Relaxed structures from a DFT study of these cases:
- a 2-atom Mo cluster on bare TaC(100)
- a single Mo adatom on bare TaC(100)
- a 3-atom Mo cluster on bare TaC(100)
- a 4-atom Mo cluster on bare TaC(100)
- a 5-atom Mo cluster on bare TaC(100)
- a 6-atom Mo cluster on bare TaC(100)

They can include metastable forms and reference structures, such as a clean host or a free molecule. Learned potentials proposed many of the starting structures, and made any amorphous part.

A slab (C52Mo5Ta52), relaxed in r2SCAN+rVV10 with the first 52 atoms held:
109
Lattice="11.3545 0 0 0 11.3545 0 0 0 25.2" pbc="T T F"
C 0 0 2
Ta 2.184 0.437 2
C 4.367 0.873 2
Ta 6.551 1.31 2
C 8.734 1.747 2
Ta 10.918 2.184 2
C 1.747 2.62 2
Ta 3.93 3.057 2
C 6.114 3.494 2
Ta 8.298 3.93 2
C 10.481 4.367 2
Ta 1.31 4.804 2
C 3.494 5.24 2
Ta 5.677 5.677 2
C 7.861 6.114 2
Ta 10.044 6.551 2
C 0.873 6.987 2
Ta 3.057 7.424 2
C 5.24 7.861 2
Ta 7.424 8.298 2
C 9.608 8.734 2
Ta 0.437 9.171 2
C 2.62 9.608 2
Ta 4.804 10.044 2
C 6.987 10.481 2
Ta 9.171 10.918 2
Ta 0 0 4.227
C 2.184 0.437 4.227
Ta 4.367 0.873 4.227
C 6.551 1.31 4.227
Ta 8.734 1.747 4.227
C 10.918 2.184 4.227
Ta 1.747 2.62 4.227
C 3.93 3.057 4.227
Ta 6.114 3.494 4.227
C 8.298 3.93 4.227
Ta 10.481 4.367 4.227
C 1.31 4.804 4.227
Ta 3.494 5.24 4.227
C 5.677 5.677 4.227
Ta 7.861 6.114 4.227
C 10.044 6.551 4.227
Ta 0.873 6.987 4.227
C 3.057 7.424 4.227
Ta 5.24 7.861 4.227
C 7.424 8.298 4.227
Ta 9.608 8.734 4.227
C 0.437 9.171 4.227
Ta 2.62 9.608 4.227
C 4.804 10.044 4.227
Ta 6.987 10.481 4.227
C 9.171 10.918 4.227
Ta 6.545 1.314 6.397
C 1.747 2.62 6.429
Ta 8.303 3.926 6.397
Ta 5.666 5.663 6.396
Ta 10.059 6.54 6.396
Ta 3.053 7.418 6.397
Ta 7.424 8.298 6.39
Ta 0.441 9.177 6.397
Ta 4.789 10.055 6.396
Ta 9.182 10.932 6.396
Ta 2.178 0.441 6.493
C 4.371 0.867 6.482
C 8.728 1.746 6.494
Ta 10.922 2.189 6.493
Ta 3.926 3.051 6.492
C 6.12 3.494 6.494
C 10.477 4.374 6.482
Ta 1.315 4.8 6.493
C 3.5 5.244 6.482
C 7.863 6.115 6.466
C 0.873 6.994 6.494
C 5.242 7.859 6.466
C 9.606 8.736 6.466
C 2.621 9.601 6.494
C 6.985 10.48 6.466
C 11.348 11.351 6.482
Ta 7.844 6.131 8.538
Ta 5.257 7.877 8.538
Ta 9.591 8.718 8.538
Ta 7.004 10.464 8.538
Ta 4.446 0.82 8.627
Ta 8.688 1.73 8.585
Ta 1.747 2.62 8.62
Ta 6.16 3.511 8.584
Ta 10.402 4.421 8.627
Ta 3.547 5.319 8.627
Ta 0.856 7.033 8.585
Ta 2.637 9.562 8.585
Ta 11.301 11.276 8.627
C 2.181 0.428 8.659
C 6.556 1.304 8.743
C 10.909 2.186 8.66
C 3.939 3.054 8.66
C 8.292 3.937 8.742
C 1.313 4.812 8.659
C 5.69 5.686 8.731
C 10.036 6.564 8.731
C 3.063 7.43 8.743
C 7.424 8.297 8.706
C 0.43 9.165 8.742
C 4.812 10.031 8.731
C 9.158 10.909 8.731
Mo 2.107 0.809 10.666
Mo 11.292 2.26 10.667
Mo 3.554 2.98 10.67
Mo 1.384 4.43 10.667
Mo 1.748 2.619 12.304

A slab (C52Mo5Ta52), relaxed in RPBE with the first 52 atoms held:
109
Lattice="11.3545 0 0 0 11.3545 0 0 0 25.2" pbc="T T F"
C 0 0 2
Ta 2.184 0.437 2
C 4.367 0.873 2
Ta 6.551 1.31 2
C 8.734 1.747 2
Ta 10.918 2.184 2
C 1.747 2.62 2
Ta 3.93 3.057 2
C 6.114 3.494 2
Ta 8.298 3.93 2
C 10.481 4.367 2
Ta 1.31 4.804 2
C 3.494 5.24 2
Ta 5.677 5.677 2
C 7.861 6.114 2
Ta 10.044 6.551 2
C 0.873 6.987 2
Ta 3.057 7.424 2
C 5.24 7.861 2
Ta 7.424 8.298 2
C 9.608 8.734 2
Ta 0.437 9.171 2
C 2.62 9.608 2
Ta 4.804 10.044 2
C 6.987 10.481 2
Ta 9.171 10.918 2
Ta 0 0 4.227
C 2.184 0.437 4.227
Ta 4.367 0.873 4.227
C 6.551 1.31 4.227
Ta 8.734 1.747 4.227
C 10.918 2.184 4.227
Ta 1.747 2.62 4.227
C 3.93 3.057 4.227
Ta 6.114 3.494 4.227
C 8.298 3.93 4.227
Ta 10.481 4.367 4.227
C 1.31 4.804 4.227
Ta 3.494 5.24 4.227
C 5.677 5.677 4.227
Ta 7.861 6.114 4.227
C 10.044 6.551 4.227
Ta 0.873 6.987 4.227
C 3.057 7.424 4.227
Ta 5.24 7.861 4.227
C 7.424 8.298 4.227
Ta 9.608 8.734 4.227
C 0.437 9.171 4.227
Ta 2.62 9.608 4.227
C 4.804 10.044 4.227
Ta 6.987 10.481 4.227
C 9.171 10.918 4.227
Ta 6.543 1.311 6.435
C 1.744 2.618 6.435
Ta 8.299 3.932 6.426
Ta 5.682 5.669 6.436
Ta 3.053 7.414 6.425
Ta 7.439 8.291 6.433
Ta 0.435 9.166 6.435
Ta 4.804 10.053 6.426
Ta 9.177 10.914 6.433
Ta 2.185 0.438 6.498
C 4.368 0.873 6.518
C 8.723 1.741 6.511
Ta 10.912 2.184 6.492
Ta 3.924 3.061 6.508
C 6.117 3.492 6.514
C 10.471 4.366 6.497
Ta 1.298 4.814 6.49
C 3.499 5.243 6.506
C 7.866 6.113 6.51
C 0.881 6.994 6.51
C 5.25 7.861 6.494
C 9.612 8.732 6.516
C 2.625 9.603 6.506
C 6.988 10.476 6.498
C 11.352 11.349 6.513
Ta 10.072 6.541 6.568
Ta 8.677 1.713 8.621
Ta 1.742 2.626 8.603
Ta 6.148 3.498 8.623
C 1.32 4.8 8.617
Ta 7.813 6.119 8.626
Ta 5.263 7.878 8.593
Ta 9.588 8.765 8.634
Ta 2.65 9.573 8.609
Ta 6.993 10.463 8.6
C 2.182 0.426 8.721
Ta 4.437 0.835 8.68
Ta 10.369 4.33 8.717
Ta 3.568 5.317 8.66
Ta 0.906 7.055 8.738
Ta 11.308 11.295 8.668
C 6.547 1.303 8.813
C 10.907 2.171 8.794
C 3.917 3.052 8.816
C 8.264 3.908 8.799
C 5.687 5.681 8.823
C 10.058 6.543 8.791
C 3.084 7.44 8.799
C 7.432 8.295 8.805
C 0.45 9.189 8.819
C 4.816 10.038 8.809
C 9.162 10.913 8.818
Mo 1.209 4.673 10.605
Mo 2.079 0.818 10.732
Mo 10.568 6.172 10.729
Mo 0.158 2.361 10.783
Mo 3.258 2.902 10.797

A slab (C52Mo5Ta52), relaxed in PBEsol with the first 52 atoms held:
109
Lattice="11.3545 0 0 0 11.3545 0 0 0 25.2" pbc="T T F"
C 0 0 2
Ta 2.184 0.437 2
C 4.367 0.873 2
Ta 6.551 1.31 2
C 8.734 1.747 2
Ta 10.918 2.184 2
C 1.747 2.62 2
Ta 3.93 3.057 2
C 6.114 3.494 2
Ta 8.298 3.93 2
C 10.481 4.367 2
Ta 1.31 4.804 2
C 3.494 5.24 2
Ta 5.677 5.677 2
C 7.861 6.114 2
Ta 10.044 6.551 2
C 0.873 6.987 2
Ta 3.057 7.424 2
C 5.24 7.861 2
Ta 7.424 8.298 2
C 9.608 8.734 2
Ta 0.437 9.171 2
C 2.62 9.608 2
Ta 4.804 10.044 2
C 6.987 10.481 2
Ta 9.171 10.918 2
Ta 0 0 4.227
C 2.184 0.437 4.227
Ta 4.367 0.873 4.227
C 6.551 1.31 4.227
Ta 8.734 1.747 4.227
C 10.918 2.184 4.227
Ta 1.747 2.62 4.227
C 3.93 3.057 4.227
Ta 6.114 3.494 4.227
C 8.298 3.93 4.227
Ta 10.481 4.367 4.227
C 1.31 4.804 4.227
Ta 3.494 5.24 4.227
C 5.677 5.677 4.227
Ta 7.861 6.114 4.227
C 10.044 6.551 4.227
Ta 0.873 6.987 4.227
C 3.057 7.424 4.227
Ta 5.24 7.861 4.227
C 7.424 8.298 4.227
Ta 9.608 8.734 4.227
C 0.437 9.171 4.227
Ta 2.62 9.608 4.227
C 4.804 10.044 4.227
Ta 6.987 10.481 4.227
C 9.171 10.918 4.227
Ta 2.184 0.44 6.446
Ta 6.542 1.312 6.394
Ta 10.909 2.183 6.445
C 1.744 2.618 6.383
Ta 8.297 3.932 6.386
C 10.47 4.365 6.449
Ta 1.296 4.815 6.433
Ta 5.683 5.668 6.393
Ta 3.055 7.415 6.387
Ta 7.439 8.29 6.393
Ta 0.435 9.166 6.396
Ta 4.804 10.054 6.387
Ta 9.179 10.913 6.392
C 4.368 0.873 6.474
C 8.722 1.74 6.467
Ta 3.927 3.061 6.459
C 6.117 3.492 6.47
C 3.5 5.244 6.461
C 7.865 6.112 6.466
Ta 10.074 6.54 6.508
C 0.882 6.995 6.464
C 5.251 7.861 6.452
C 9.612 8.733 6.472
C 2.625 9.603 6.462
C 6.988 10.476 6.456
C 11.351 11.348 6.468
Ta 8.677 1.712 8.543
Ta 1.737 2.632 8.508
Ta 6.148 3.498 8.547
C 1.323 4.801 8.531
Ta 7.816 6.118 8.548
Ta 5.262 7.879 8.517
Ta 2.648 9.573 8.533
Ta 6.993 10.463 8.523
C 2.182 0.43 8.638
Ta 4.435 0.837 8.597
Ta 10.364 4.324 8.627
Ta 3.569 5.319 8.578
Ta 0.907 7.056 8.648
Ta 9.59 8.763 8.554
Ta 11.31 11.295 8.587
C 6.546 1.303 8.72
C 10.908 2.172 8.704
C 3.911 3.054 8.727
C 8.262 3.907 8.709
C 5.688 5.681 8.728
C 10.063 6.539 8.702
C 3.084 7.441 8.709
C 7.434 8.294 8.711
C 0.451 9.188 8.726
C 4.816 10.04 8.715
C 9.163 10.912 8.725
Mo 1.205 4.665 10.483
Mo 2.072 0.847 10.608
Mo 10.578 6.145 10.6
Mo 0.168 2.376 10.653
Mo 3.23 2.918 10.667

A slab (C52Mo5Ta52), relaxed in RPBE with the first 52 atoms held:
109
Lattice="11.3545 0 0 0 11.3545 0 0 0 25.2" pbc="T T F"
C 0 0 2
Ta 2.184 0.437 2
C 4.367 0.873 2
Ta 6.551 1.31 2
C 8.734 1.747 2
Ta 10.918 2.184 2
C 1.747 2.62 2
Ta 3.93 3.057 2
C 6.114 3.494 2
Ta 8.298 3.93 2
C 10.481 4.367 2
Ta 1.31 4.804 2
C 3.494 5.24 2
Ta 5.677 5.677 2
C 7.861 6.114 2
Ta 10.044 6.551 2
C 0.873 6.987 2
Ta 3.057 7.424 2
C 5.24 7.861 2
Ta 7.424 8.298 2
C 9.608 8.734 2
Ta 0.437 9.171 2
C 2.62 9.608 2
Ta 4.804 10.044 2
C 6.987 10.481 2
Ta 9.171 10.918 2
Ta 0 0 4.227
C 2.184 0.437 4.227
Ta 4.367 0.873 4.227
C 6.551 1.31 4.227
Ta 8.734 1.747 4.227
C 10.918 2.184 4.227
Ta 1.747 2.62 4.227
C 3.93 3.057 4.227
Ta 6.114 3.494 4.227
C 8.298 3.93 4.227
Ta 10.481 4.367 4.227
C 1.31 4.804 4.227
Ta 3.494 5.24 4.227
C 5.677 5.677 4.227
Ta 7.861 6.114 4.227
C 10.044 6.551 4.227
Ta 0.873 6.987 4.227
C 3.057 7.424 4.227
Ta 5.24 7.861 4.227
C 7.424 8.298 4.227
Ta 9.608 8.734 4.227
C 0.437 9.171 4.227
Ta 2.62 9.608 4.227
C 4.804 10.044 4.227
Ta 6.987 10.481 4.227
C 9.171 10.918 4.227
Ta 6.545 1.313 6.429
Ta 8.304 3.927 6.43
Ta 5.668 5.665 6.429
Ta 10.056 6.542 6.429
Ta 3.054 7.418 6.43
Ta 7.424 8.298 6.423
Ta 0.44 9.177 6.43
Ta 4.792 10.053 6.43
Ta 9.18 10.93 6.43
Ta 2.179 0.441 6.525
C 4.37 0.868 6.513
C 8.728 1.746 6.522
Ta 10.922 2.188 6.525
C 1.747 2.62 6.464
Ta 3.926 3.052 6.525
C 6.12 3.495 6.522
C 10.478 4.373 6.513
Ta 1.315 4.8 6.525
C 3.499 5.244 6.513
C 7.862 6.115 6.493
C 0.873 6.994 6.522
C 5.241 7.859 6.493
C 9.607 8.736 6.493
C 2.621 9.601 6.522
C 6.986 10.48 6.493
C 11.349 11.351 6.513
Ta 8.69 1.731 8.64
Ta 6.158 3.509 8.64
Ta 7.847 6.13 8.594
Ta 0.858 7.032 8.64
Ta 5.256 7.875 8.594
Ta 9.592 8.72 8.594
Ta 2.636 9.563 8.64
Ta 7.001 10.465 8.594
C 2.181 0.429 8.727
Ta 4.441 0.821 8.685
C 10.91 2.186 8.727
Ta 1.747 2.62 8.682
C 3.938 3.054 8.727
Ta 10.407 4.419 8.684
C 1.313 4.812 8.726
Ta 3.546 5.315 8.684
Ta 11.302 11.28 8.685
C 6.556 1.304 8.814
C 8.292 3.937 8.813
C 5.692 5.685 8.802
C 10.036 6.565 8.802
C 3.063 7.429 8.814
C 7.424 8.297 8.777
C 0.43 9.165 8.814
C 4.812 10.03 8.802
C 9.156 10.91 8.802
Mo 2.109 0.797 10.759
Mo 11.278 2.257 10.759
Mo 3.569 2.983 10.76
Mo 1.383 4.443 10.759
Mo 1.748 2.62 12.421

A slab (C52Mo5Ta52), relaxed in PBEsol with the first 52 atoms held:
109
Lattice="11.3545 0 0 0 11.3545 0 0 0 25.2" pbc="T T F"
C 0 0 2
Ta 2.184 0.437 2
C 4.367 0.873 2
Ta 6.551 1.31 2
C 8.734 1.747 2
Ta 10.918 2.184 2
C 1.747 2.62 2
Ta 3.93 3.057 2
C 6.114 3.494 2
Ta 8.298 3.93 2
C 10.481 4.367 2
Ta 1.31 4.804 2
C 3.494 5.24 2
Ta 5.677 5.677 2
C 7.861 6.114 2
Ta 10.044 6.551 2
C 0.873 6.987 2
Ta 3.057 7.424 2
C 5.24 7.861 2
Ta 7.424 8.298 2
C 9.608 8.734 2
Ta 0.437 9.171 2
C 2.62 9.608 2
Ta 4.804 10.044 2
C 6.987 10.481 2
Ta 9.171 10.918 2
Ta 0 0 4.227
C 2.184 0.437 4.227
Ta 4.367 0.873 4.227
C 6.551 1.31 4.227
Ta 8.734 1.747 4.227
C 10.918 2.184 4.227
Ta 1.747 2.62 4.227
C 3.93 3.057 4.227
Ta 6.114 3.494 4.227
C 8.298 3.93 4.227
Ta 10.481 4.367 4.227
C 1.31 4.804 4.227
Ta 3.494 5.24 4.227
C 5.677 5.677 4.227
Ta 7.861 6.114 4.227
C 10.044 6.551 4.227
Ta 0.873 6.987 4.227
C 3.057 7.424 4.227
Ta 5.24 7.861 4.227
C 7.424 8.298 4.227
Ta 9.608 8.734 4.227
C 0.437 9.171 4.227
Ta 2.62 9.608 4.227
C 4.804 10.044 4.227
Ta 6.987 10.481 4.227
C 9.171 10.918 4.227
Ta 6.545 1.313 6.389
C 1.747 2.62 6.414
Ta 8.303 3.928 6.389
Ta 5.669 5.666 6.389
Ta 10.056 6.542 6.389
Ta 3.054 7.419 6.389
Ta 7.424 8.297 6.384
Ta 0.439 9.176 6.389
Ta 4.793 10.053 6.389
Ta 9.179 10.929 6.389
Ta 2.179 0.44 6.464
C 4.371 0.867 6.467
C 8.727 1.746 6.475
Ta 10.921 2.188 6.464
Ta 3.927 3.052 6.464
C 6.121 3.494 6.475
C 10.477 4.374 6.467
Ta 1.315 4.801 6.464
C 3.5 5.244 6.467
C 7.863 6.115 6.451
C 0.873 6.994 6.475
C 5.242 7.858 6.451
C 9.607 8.737 6.451
C 2.621 9.601 6.475
C 6.985 10.48 6.451
C 11.348 11.351 6.467
Ta 7.847 6.129 8.518
Ta 5.255 7.875 8.518
Ta 9.593 8.72 8.518
Ta 7.001 10.466 8.518
C 2.181 0.43 8.639
Ta 4.441 0.823 8.597
Ta 8.69 1.732 8.557
C 10.911 2.186 8.639
Ta 1.747 2.62 8.588
C 3.937 3.054 8.639
Ta 6.159 3.509 8.557
Ta 10.407 4.418 8.598
C 1.313 4.811 8.639
Ta 3.544 5.314 8.598
Ta 0.858 7.032 8.557
Ta 2.635 9.563 8.557
Ta 11.304 11.281 8.598
C 6.555 1.304 8.72
C 8.293 3.936 8.719
C 5.69 5.684 8.711
C 10.038 6.563 8.711
C 3.062 7.429 8.719
C 7.424 8.297 8.687
C 0.431 9.166 8.719
C 4.81 10.032 8.711
C 9.158 10.911 8.711
Mo 2.106 0.815 10.633
Mo 11.296 2.26 10.633
Mo 3.551 2.98 10.634
Mo 1.386 4.425 10.633
Mo 1.747 2.619 12.261

A slab (C52Mo6Ta52, net moment 3.1 μB), relaxed in r2SCAN+rVV10 with the first 52 atoms held:
110
Lattice="11.3545 0 0 0 11.3545 0 0 0 25.2" pbc="T T F"
C 0 0 2
Ta 2.184 0.437 2
C 4.367 0.873 2
Ta 6.551 1.31 2
C 8.734 1.747 2
Ta 10.918 2.184 2
C 1.747 2.62 2
Ta 3.93 3.057 2
C 6.114 3.494 2
Ta 8.298 3.93 2
C 10.481 4.367 2
Ta 1.31 4.804 2
C 3.494 5.24 2
Ta 5.677 5.677 2
C 7.861 6.114 2
Ta 10.044 6.551 2
C 0.873 6.987 2
Ta 3.057 7.424 2
C 5.24 7.861 2
Ta 7.424 8.298 2
C 9.608 8.734 2
Ta 0.437 9.171 2
C 2.62 9.608 2
Ta 4.804 10.044 2
C 6.987 10.481 2
Ta 9.171 10.918 2
Ta 0 0 4.227
C 2.184 0.437 4.227
Ta 4.367 0.873 4.227
C 6.551 1.31 4.227
Ta 8.734 1.747 4.227
C 10.918 2.184 4.227
Ta 1.747 2.62 4.227
C 3.93 3.057 4.227
Ta 6.114 3.494 4.227
C 8.298 3.93 4.227
Ta 10.481 4.367 4.227
C 1.31 4.804 4.227
Ta 3.494 5.24 4.227
C 5.677 5.677 4.227
Ta 7.861 6.114 4.227
C 10.044 6.551 4.227
Ta 0.873 6.987 4.227
C 3.057 7.424 4.227
Ta 5.24 7.861 4.227
C 7.424 8.298 4.227
Ta 9.608 8.734 4.227
C 0.437 9.171 4.227
Ta 2.62 9.608 4.227
C 4.804 10.044 4.227
Ta 6.987 10.481 4.227
C 9.171 10.918 4.227
Ta 2.178 0.442 6.428
C 4.369 0.876 6.408
Ta 10.915 2.176 6.387
Ta 8.276 3.919 6.39
Ta 1.332 4.817 6.4
Ta 5.655 5.668 6.402
Ta 10.063 6.565 6.392
Ta 7.426 8.304 6.394
C 2.618 9.604 6.407
Ta 4.809 10.039 6.442
Ta 9.169 10.915 6.408
C 11.344 0.009 6.484
Ta 6.548 1.307 6.504
C 8.735 1.749 6.489
C 1.736 2.631 6.483
Ta 3.94 3.063 6.507
C 6.113 3.491 6.502
C 10.479 4.372 6.47
C 3.494 5.24 6.506
C 7.863 6.109 6.47
C 0.874 6.991 6.502
Ta 3.053 7.415 6.506
C 5.25 7.852 6.484
C 9.607 8.732 6.489
Ta 0.44 9.173 6.501
C 6.996 10.472 6.486
Ta 10.461 4.374 8.538
Ta 7.881 6.11 8.539
Ta 11.274 0.038 8.611
C 2.165 0.45 8.571
Ta 4.36 0.856 8.571
Ta 8.765 1.77 8.583
Ta 1.659 2.674 8.605
Ta 3.494 5.238 8.627
Ta 5.327 7.818 8.609
Ta 9.575 8.714 8.58
Ta 2.636 9.617 8.569
C 4.808 10.039 8.626
Ta 7.056 10.438 8.614
C 6.549 1.295 8.668
C 10.904 2.196 8.745
C 3.922 3.047 8.702
Ta 6.157 3.546 8.67
C 8.302 3.942 8.721
C 5.69 5.68 8.747
C 10.041 6.543 8.724
Ta 0.828 6.938 8.663
C 3.072 7.427 8.671
C 0.445 9.183 8.709
C 1.298 4.802 8.75
C 7.434 8.289 8.755
C 9.169 10.917 8.78
Mo 2.421 0.29 10.545
Mo 6.1 1.247 10.63
Mo 2.969 7.838 10.634
Mo 4.393 10.299 10.612
Mo 4.09 2.514 10.665
Mo 1.048 9.231 10.672

A slab (C52Mo6Ta52, net moment 3.1 μB), relaxed in r2SCAN+rVV10 with the first 52 atoms held:
110
Lattice="11.3545 0 0 0 11.3545 0 0 0 25.2" pbc="T T F"
C 0 0 2
Ta 2.184 0.437 2
C 4.367 0.873 2
Ta 6.551 1.31 2
C 8.734 1.747 2
Ta 10.918 2.184 2
C 1.747 2.62 2
Ta 3.93 3.057 2
C 6.114 3.494 2
Ta 8.298 3.93 2
C 10.481 4.367 2
Ta 1.31 4.804 2
C 3.494 5.24 2
Ta 5.677 5.677 2
C 7.861 6.114 2
Ta 10.044 6.551 2
C 0.873 6.987 2
Ta 3.057 7.424 2
C 5.24 7.861 2
Ta 7.424 8.298 2
C 9.608 8.734 2
Ta 0.437 9.171 2
C 2.62 9.608 2
Ta 4.804 10.044 2
C 6.987 10.481 2
Ta 9.171 10.918 2
Ta 0 0 4.227
C 2.184 0.437 4.227
Ta 4.367 0.873 4.227
C 6.551 1.31 4.227
Ta 8.734 1.747 4.227
C 10.918 2.184 4.227
Ta 1.747 2.62 4.227
C 3.93 3.057 4.227
Ta 6.114 3.494 4.227
C 8.298 3.93 4.227
Ta 10.481 4.367 4.227
C 1.31 4.804 4.227
Ta 3.494 5.24 4.227
C 5.677 5.677 4.227
Ta 7.861 6.114 4.227
C 10.044 6.551 4.227
Ta 0.873 6.987 4.227
C 3.057 7.424 4.227
Ta 5.24 7.861 4.227
C 7.424 8.298 4.227
Ta 9.608 8.734 4.227
C 0.437 9.171 4.227
Ta 2.62 9.608 4.227
C 4.804 10.044 4.227
Ta 6.987 10.481 4.227
C 9.171 10.918 4.227
Ta 2.178 0.44 6.389
Ta 6.564 1.288 6.391
Ta 10.918 2.183 6.408
Ta 3.917 3.078 6.391
Ta 8.304 3.927 6.388
Ta 5.664 5.7 6.4
Ta 10.039 6.546 6.434
C 0.876 6.985 6.409
C 9.605 8.736 6.409
Ta 0.442 9.175 6.437
Ta 4.816 10.022 6.4
C 0.01 0.01 6.486
C 4.373 0.876 6.471
C 8.732 1.747 6.491
C 1.749 2.619 6.491
C 6.108 3.492 6.47
C 10.471 4.357 6.486
Ta 1.309 4.807 6.503
C 3.491 5.241 6.502
C 7.851 6.102 6.484
Ta 3.065 7.417 6.509
C 5.24 7.861 6.507
Ta 7.416 8.305 6.509
C 2.63 9.618 6.484
C 6.99 10.48 6.502
Ta 9.173 10.914 6.504
Ta 4.373 0.893 8.539
Ta 6.108 3.474 8.538
Ta 0.041 0.073 8.612
Ta 8.711 1.779 8.584
Ta 1.769 2.588 8.583
Ta 10.441 4.292 8.611
Ta 7.811 6.026 8.606
C 10.034 6.539 8.595
Ta 0.86 7 8.572
Ta 5.241 7.861 8.632
Ta 9.623 8.724 8.573
C 0.445 9.18 8.607
Ta 2.667 9.695 8.608
C 6.539 1.314 8.721
C 3.941 3.053 8.721
C 8.287 3.918 8.75
C 1.296 4.809 8.687
Ta 3.543 5.197 8.672
C 5.681 5.664 8.748
C 3.052 7.438 8.677
C 7.431 8.285 8.684
C 4.8 10.058 8.747
Ta 6.937 10.524 8.673
C 9.185 10.914 8.677
C 2.193 0.448 8.751
C 10.918 2.183 8.777
Mo 1.266 5.339 10.648
Mo 10.234 6.858 10.573
Mo 2.612 7.299 10.638
Mo 7.898 8.44 10.645
Mo 0.221 8.823 10.588
Mo 9.215 10.421 10.638

A slab (C52Mo6Ta52, net moment 0.7 μB), relaxed in r2SCAN+rVV10 with the first 52 atoms held:
110
Lattice="11.3545 0 0 0 11.3545 0 0 0 25.2" pbc="T T F"
C 0 0 2
Ta 2.184 0.437 2
C 4.367 0.873 2
Ta 6.551 1.31 2
C 8.734 1.747 2
Ta 10.918 2.184 2
C 1.747 2.62 2
Ta 3.93 3.057 2
C 6.114 3.494 2
Ta 8.298 3.93 2
C 10.481 4.367 2
Ta 1.31 4.804 2
C 3.494 5.24 2
Ta 5.677 5.677 2
C 7.861 6.114 2
Ta 10.044 6.551 2
C 0.873 6.987 2
Ta 3.057 7.424 2
C 5.24 7.861 2
Ta 7.424 8.298 2
C 9.608 8.734 2
Ta 0.437 9.171 2
C 2.62 9.608 2
Ta 4.804 10.044 2
C 6.987 10.481 2
Ta 9.171 10.918 2
Ta 0 0 4.227
C 2.184 0.437 4.227
Ta 4.367 0.873 4.227
C 6.551 1.31 4.227
Ta 8.734 1.747 4.227
C 10.918 2.184 4.227
Ta 1.747 2.62 4.227
C 3.93 3.057 4.227
Ta 6.114 3.494 4.227
C 8.298 3.93 4.227
Ta 10.481 4.367 4.227
C 1.31 4.804 4.227
Ta 3.494 5.24 4.227
C 5.677 5.677 4.227
Ta 7.861 6.114 4.227
C 10.044 6.551 4.227
Ta 0.873 6.987 4.227
C 3.057 7.424 4.227
Ta 5.24 7.861 4.227
C 7.424 8.298 4.227
Ta 9.608 8.734 4.227
C 0.437 9.171 4.227
Ta 2.62 9.608 4.227
C 4.804 10.044 4.227
Ta 6.987 10.481 4.227
C 9.171 10.918 4.227
Ta 2.18 0.445 6.396
Ta 6.54 1.324 6.384
Ta 10.922 2.212 6.407
C 3.485 5.242 6.433
Ta 10.045 6.528 6.41
Ta 7.414 8.27 6.397
Ta 0.45 9.16 6.39
Ta 4.8 10.039 6.389
Ta 9.17 10.927 6.385
C 11.35 0.004 6.465
C 4.364 0.866 6.486
C 8.733 1.747 6.48
C 1.734 2.62 6.489
Ta 3.914 3.067 6.484
C 6.116 3.485 6.466
C 10.475 4.368 6.513
Ta 1.299 4.808 6.51
Ta 5.691 5.667 6.481
C 7.866 6.115 6.484
C 0.87 6.993 6.488
Ta 3.068 7.414 6.482
C 5.245 7.867 6.473
C 9.611 8.735 6.467
C 2.621 9.614 6.488
C 6.99 10.48 6.464
Ta 8.284 3.963 6.553
Ta 9.6 8.761 8.537
Ta 6.997 10.493 8.532
Ta 11.347 11.342 8.537
Ta 4.372 0.813 8.58
Ta 8.755 1.686 8.557
Ta 1.699 2.546 8.634
Ta 10.477 4.355 8.638
Ta 3.501 5.261 8.621
C 5.66 5.701 8.572
Ta 0.81 7.049 8.632
Ta 5.288 7.953 8.619
Ta 2.603 9.645 8.573
C 2.173 0.43 8.741
C 6.549 1.268 8.708
C 10.902 2.172 8.747
C 3.927 3.041 8.654
Ta 6.134 3.374 8.662
C 8.282 3.931 8.741
C 1.309 4.811 8.696
Ta 7.908 6.168 8.705
C 10.052 6.585 8.726
C 3.062 7.439 8.658
C 7.441 8.317 8.725
C 0.434 9.186 8.725
C 4.809 10.049 8.74
C 9.171 10.918 8.713
Mo 5.542 5.537 10.575
Mo 3.905 3.408 10.655
Mo 7.717 4.263 10.655
Mo 1.748 4.872 10.701
Mo 3.188 7.042 10.701
Mo 3.653 5.324 12.268
